Relaxed structures: Ag(001) on HfSiO4(100) (zircon structure)

The metal film is strained to fit the substrate, and the learned potential PET-MAD placed it. DFT then relaxed the substrate's upper half and the film's two nearest planes, with the rest of the film rigid.

The substrate's slab alone (18 Hf, 72 O and 18 Si atoms), relaxed in r2SCAN+rVV10:
108
Lattice="5.9641 0 0 0 19.6997 0 0 0 28.3135" pbc="T T F"
O 2.48 1.641 5.5
O 3.483 4.925 5.5
O 2.48 8.208 5.5
O 3.483 11.491 5.5
O 2.48 14.775 5.5
O 3.483 18.058 5.5
O 4.838 0.458 6.553
Si 3.689 1.641 6.557
O 4.838 2.825 6.553
O 1.126 3.742 6.553
Si 2.274 4.925 6.557
O 1.126 6.108 6.553
O 4.838 7.025 6.553
Si 3.689 8.208 6.557
O 4.838 9.391 6.553
O 1.126 10.308 6.553
Si 2.274 11.491 6.557
O 1.126 12.674 6.553
O 4.838 13.592 6.553
Si 3.689 14.775 6.557
O 4.838 15.958 6.553
O 1.126 16.875 6.553
Si 2.274 18.058 6.557
O 1.126 19.241 6.553
Hf 0.808 1.641 6.723
Hf 5.156 4.925 6.723
Hf 0.808 8.208 6.723
Hf 5.156 11.491 6.723
Hf 0.808 14.775 6.723
Hf 5.156 18.058 6.723
O 2.705 1.641 7.901
O 3.259 4.925 7.901
O 2.705 8.208 7.901
O 3.259 11.492 7.901
O 2.705 14.775 7.901
O 3.259 18.058 7.901
O 0.346 1.642 8.747
O 5.618 4.925 8.747
O 0.346 8.208 8.747
O 5.618 11.492 8.747
O 0.346 14.775 8.747
O 5.618 18.058 8.747
O 4.144 0.427 9.956
Hf 2.237 1.642 9.956
Si 5.219 1.642 9.956
O 4.144 2.856 9.956
O 1.82 3.711 9.956
Si 0.746 4.925 9.956
Hf 3.728 4.925 9.956
O 1.82 6.139 9.956
O 4.144 6.994 9.956
Hf 2.237 8.208 9.956
Si 5.219 8.208 9.956
O 4.144 9.423 9.956
O 1.82 10.277 9.956
Si 0.746 11.492 9.956
Hf 3.728 11.492 9.956
O 1.82 12.706 9.956
O 4.144 13.561 9.956
Hf 2.237 14.775 9.956
Si 5.219 14.775 9.956
O 4.144 15.989 9.956
O 1.82 16.844 9.956
Si 0.746 18.058 9.956
Hf 3.728 18.058 9.956
O 1.82 19.273 9.956
O 0.347 1.642 11.165
O 5.617 4.925 11.165
O 0.347 8.208 11.165
O 5.617 11.492 11.165
O 0.347 14.775 11.165
O 5.617 18.058 11.165
O 2.705 1.642 12.011
O 3.259 4.925 12.011
O 2.705 8.208 12.011
O 3.259 11.492 12.011
O 2.705 14.775 12.011
O 3.259 18.058 12.011
Hf 0.808 1.642 13.189
Hf 5.156 4.925 13.189
Hf 0.808 8.208 13.189
Hf 5.156 11.492 13.189
Hf 0.808 14.775 13.189
Hf 5.156 18.058 13.189
O 4.838 0.459 13.359
Si 3.689 1.642 13.354
O 4.838 2.825 13.358
O 1.125 3.742 13.358
Si 2.274 4.925 13.354
O 1.126 6.108 13.358
O 4.838 7.025 13.359
Si 3.689 8.208 13.354
O 4.838 9.391 13.358
O 1.125 10.308 13.358
Si 2.274 11.492 13.354
O 1.126 12.675 13.358
O 4.838 13.592 13.359
Si 3.689 14.775 13.354
O 4.838 15.958 13.358
O 1.125 16.875 13.358
Si 2.274 18.058 13.354
O 1.126 19.241 13.358
O 2.48 1.642 14.411
O 3.483 4.925 14.411
O 2.48 8.208 14.411
O 3.483 11.491 14.411
O 2.48 14.775 14.411
O 3.483 18.058 14.411

The strained film alone (56 Ag atoms), relaxed in r2SCAN+rVV10:
56
Lattice="5.9641 0 0 0 19.6997 0 0 0 28.3135" pbc="T T F"
Ag 0.638 2.066 16.762
Ag 3.62 2.066 16.762
Ag 0.638 4.88 16.762
Ag 3.62 4.88 16.762
Ag 0.638 7.694 16.762
Ag 3.62 7.694 16.762
Ag 0.638 10.509 16.762
Ag 3.62 10.509 16.762
Ag 0.638 13.323 16.762
Ag 3.62 13.323 16.762
Ag 0.638 16.137 16.762
Ag 3.62 16.137 16.762
Ag 0.638 18.951 16.762
Ag 3.62 18.951 16.762
Ag 2.129 0.659 18.749
Ag 5.112 0.659 18.749
Ag 2.129 3.474 18.749
Ag 5.112 3.474 18.749
Ag 2.129 6.288 18.749
Ag 5.112 6.288 18.749
Ag 2.129 9.102 18.749
Ag 5.112 9.102 18.749
Ag 2.129 11.916 18.749
Ag 5.112 11.916 18.749
Ag 2.129 14.731 18.749
Ag 5.112 14.731 18.749
Ag 2.129 17.545 18.749
Ag 5.112 17.545 18.749
Ag 0.641 2.069 20.782
Ag 3.623 2.069 20.782
Ag 0.641 4.883 20.782
Ag 3.623 4.883 20.782
Ag 0.641 7.697 20.782
Ag 3.623 7.697 20.782
Ag 0.641 10.511 20.782
Ag 3.623 10.511 20.782
Ag 0.641 13.326 20.782
Ag 3.623 13.326 20.782
Ag 0.641 16.14 20.782
Ag 3.623 16.14 20.782
Ag 0.641 18.954 20.782
Ag 3.623 18.954 20.782
Ag 2.132 0.662 22.82
Ag 5.114 0.662 22.82
Ag 2.132 3.476 22.82
Ag 5.114 3.476 22.82
Ag 2.132 6.29 22.82
Ag 5.114 6.29 22.82
Ag 2.132 9.104 22.82
Ag 5.114 9.104 22.82
Ag 2.132 11.919 22.82
Ag 5.114 11.919 22.82
Ag 2.132 14.733 22.82
Ag 5.114 14.733 22.82
Ag 2.132 17.547 22.82
Ag 5.114 17.547 22.82
